Relaxed surfaces of BaPtSn2 (Cmcm)

Miller indices refer to the conventional cell with roughly a = 4.5 Å, b = 12.9 Å, c = 7.8 Å. A slab's termination, or an adsorbate's site, needn't be the most stable one. Unless it was free, the lattice is the bulk crystal's, which may come from another functional.

A (010) slab (4 Ba, 4 Pt and 8 Sn atoms), relaxed in r2SCAN:
16
Lattice="4.4215 0 0 0 7.7159 0 0 0 27.3055" pbc="T T F"
Ba 0 5.787 8.106
Sn 2.211 0.422 9.257
Sn 2.211 3.436 9.257
Pt 0 1.929 9.977
Pt 2.211 5.787 10.856
Sn 0 4.244 11.498
Sn 0 7.33 11.498
Ba 2.211 1.929 12.93
Ba 2.211 5.787 14.375
Sn 0 0.386 15.808
Sn 0 3.472 15.808
Pt 2.211 1.929 16.45
Pt 0 5.787 17.328
Sn 2.211 4.28 18.049
Sn 2.211 7.294 18.049
Ba 0 1.929 19.2

A (170) slab (14 Ba, 14 Pt and 28 Sn atoms), relaxed in r2SCAN:
56
Lattice="7.7159 0 0 0 16.771 0 0 0 28.1207" pbc="T T F"
Ba 1.929 16.18 8.039
Sn 4.19 13.736 8.549
Sn 7.384 13.736 8.549
Pt 5.787 11.655 9.04
Ba 1.929 3.729 9.604
Sn 4.284 1.207 9.84
Sn 7.289 1.207 9.84
Sn 0.503 10.871 9.766
Sn 3.355 10.871 9.766
Pt 5.787 15.642 9.922
Ba 5.787 8.378 10.092
Pt 1.929 13.198 10.101
Pt 1.929 0.69 11.32
Pt 5.787 3.053 11.303
Sn 0.39 15.165 11.307
Sn 3.468 15.165 11.307
Sn 4.263 5.363 11.548
Sn 7.31 5.363 11.548
Ba 1.929 7.986 11.451
Ba 5.787 12.621 12.003
Sn 0.383 2.458 12.725
Sn 3.475 2.458 12.725
Pt 1.929 4.78 13.011
Pt 5.787 7.112 13.161
Ba 1.929 12.006 13.264
Ba 5.787 16.685 13.442
Sn 4.248 9.413 13.558
Sn 7.325 9.413 13.558
Sn 0.39 6.456 14.562
Sn 3.468 6.456 14.562
Ba 1.929 15.955 14.679
Ba 5.787 3.863 14.857
Pt 1.929 8.757 14.96
Pt 5.787 11.089 15.11
Sn 4.241 13.411 15.396
Sn 7.333 13.411 15.396
Ba 1.929 3.248 16.118
Sn 0.405 10.506 16.573
Sn 3.452 10.506 16.573
Ba 5.787 7.883 16.67
Sn 4.248 0.703 16.813
Sn 7.326 0.703 16.813
Pt 1.929 12.816 16.817
Pt 5.787 15.179 16.8
Pt 5.787 2.671 18.02
Ba 1.929 7.491 18.028
Pt 1.929 0.226 18.199
Sn 0.426 14.661 18.281
Sn 3.431 14.661 18.281
Sn 4.361 4.997 18.355
Sn 7.213 4.997 18.355
Ba 5.787 12.139 18.517
Pt 1.929 4.213 19.081
Sn 0.332 2.132 19.572
Sn 3.526 2.132 19.572
Ba 5.787 16.46 20.081
